Relaxed structures: P-6m2 NbN(10-10) on Pm-3m CoGa(110)

4 cells of NbN(10-10) on 3 of CoGa(110), with [1-213] along [1-10]; the film is strained by +3.6% and −2.8% in the plane and −0.1% along its normal. The learned potential PET-MAD placed the film on the substrate, for up to three pairs of terminations. DFT then relaxed up to 6 Å on each side of the interface, with the rest of the substrate held and the rest of the film rigid, and the same atoms of each slab alone.

The interface (18 Co, 18 Ga, 20 N and 20 Nb atoms), relaxed in r2SCAN+rVV10:
76
Lattice="0 4.0104 0 -8.5073 0 0 0 0 36" pbc="T T F"
Ga -7.092 0.001 6.535
Ga -4.256 0.001 6.535
Ga -1.42 0.001 6.535
Co -5.672 2.005 6.822
Co -2.837 2.005 6.822
Co -0.001 2.005 6.822
Ga -7.09 2.003 8.71
Ga -4.254 2.003 8.71
Ga -1.419 2.003 8.71
Co -5.673 4.008 8.745
Co -2.837 4.008 8.745
Co -0.001 4.008 8.745
Ga -7.09 0 10.702
Ga -4.254 0 10.702
Ga -1.418 0 10.702
Co -5.671 2.005 10.725
Co -2.835 2.005 10.725
Co 0 2.005 10.725
Co -5.672 0.003 12.715
Co -2.821 0.01 12.734
Co -0.015 0.012 12.735
Ga -7.101 2.011 12.698
Ga -4.242 2.01 12.698
Ga -1.418 2.016 12.707
Ga -7.096 0.004 14.71
Ga -4.247 0.003 14.71
Co -5.671 1.992 14.662
Co -2.809 2.033 14.705
Co -0.029 2.035 14.707
Ga -1.42 0.025 14.825
Ga -7.058 1.982 16.627
Ga -4.287 1.982 16.631
Ga -1.419 2.05 16.739
Co -5.672 3.922 16.711
Co -8.341 0.038 16.817
Co -3.008 0.037 16.818
N -5.677 2.868 18.527
N -7.861 0.748 18.582
N -3.466 0.732 18.582
N -1.404 2.698 18.65
Nb -1.412 0.739 19.32
Nb -5.664 0.783 19.267
Nb -7.808 2.787 19.308
Nb -3.525 2.781 19.305
N -6.733 1.772 20.986
N -2.485 1.762 21.02
N -4.607 3.776 20.99
N -0.354 3.766 21.02
Nb -4.609 1.767 21.856
Nb -0.354 1.764 21.869
Nb -6.734 3.774 21.852
Nb -2.484 3.767 21.871
N -7.797 0.764 23.559
N -3.543 0.764 23.559
N -5.67 2.77 23.559
N -1.417 2.77 23.559
Nb -5.673 0.763 24.416
Nb -1.419 0.763 24.416
Nb -7.8 2.768 24.416
Nb -3.546 2.768 24.416
N -6.738 1.766 26.111
N -2.484 1.766 26.111
N -4.611 3.772 26.111
N -0.357 3.772 26.111
Nb -4.608 1.764 26.978
Nb -0.354 1.764 26.978
Nb -6.735 3.769 26.978
Nb -2.481 3.769 26.978
N -7.797 0.762 28.656
N -3.543 0.762 28.656
N -5.67 2.767 28.656
N -1.416 2.767 28.656
Nb -5.67 0.765 29.501
Nb -1.417 0.765 29.501
Nb -7.797 2.77 29.501
Nb -3.544 2.77 29.501

The strained slab of P-6m2 NbN(10-10) alone (20 N and 20 Nb atoms), relaxed in r2SCAN+rVV10:
40
Lattice="0 4.0104 0 -8.5073 0 0 0 0 24" pbc="T T F"
N -7.801 0.816 6.588
N -3.547 0.816 6.589
N -5.674 2.821 6.588
N -1.42 2.821 6.588
Nb -5.674 0.816 7.179
Nb -1.421 0.816 7.179
Nb -7.801 2.821 7.179
Nb -3.547 2.821 7.179
N -6.737 1.818 8.941
N -2.483 1.818 8.941
N -4.61 3.823 8.941
N -0.356 3.823 8.941
Nb -4.61 1.818 9.787
Nb -0.357 1.818 9.787
Nb -6.737 3.823 9.787
Nb -2.483 3.823 9.787
N -7.8 0.816 11.494
N -3.546 0.816 11.494
N -5.673 2.821 11.494
N -1.419 2.821 11.494
Nb -5.676 0.815 12.351
Nb -1.422 0.815 12.351
Nb -7.803 2.82 12.351
Nb -3.549 2.82 12.351
N -6.74 1.818 14.046
N -2.487 1.818 14.046
N -4.614 3.823 14.046
N -0.36 3.823 14.046
Nb -4.61 1.816 14.913
Nb -0.357 1.816 14.913
Nb -6.737 3.821 14.913
Nb -2.484 3.821 14.913
N -7.799 0.814 16.59
N -3.546 0.814 16.59
N -5.673 2.819 16.59
N -1.419 2.819 16.59
Nb -5.673 0.817 17.436
Nb -1.419 0.817 17.436
Nb -7.8 2.822 17.436
Nb -3.546 2.822 17.436
